Relaxed point defects in LiPrO2 (P21/c)

Each is one defect in a periodic cell, named by the atoms that it adds and removes. Nearby atoms may have rearranged, and its site needn't be the most stable one. Unless it was free, the lattice is the bulk crystal's, which may come from another functional.

One interstitial H atom (HLi4O8Pr4, net moment 1 μB), relaxed in r2SCAN with the lattice free:
17
Lattice="-5.9509 -0.0579 0.1298 -4.5158 -0.1617 -5.6062 11.8409 -6.0305 -0.3839" pbc="T T T"
Li -3.818 -2.377 -4.788
Pr 2.907 -5.864 -4.682
O -5.206 -1.027 -4.519
Li 5.939 -5.38 -4.411
O 1.413 -3.992 -4.321
Pr -0.773 -2.764 -3.985
O 4.473 -4.849 -3.111
O -2.704 -1.774 -2.986
H 5.837 -4.97 -2.185
Pr 2.243 -3.582 -1.985
O 0.017 -2.37 -1.708
Li -4.629 -0.959 -1.603
O 6.418 -5.258 -1.417
Pr -1.649 -0.546 -1.136
Li 5.326 -3.807 -0.679
O 3.454 -4.535 -0.171
O 2.42 -1.569 -0.197
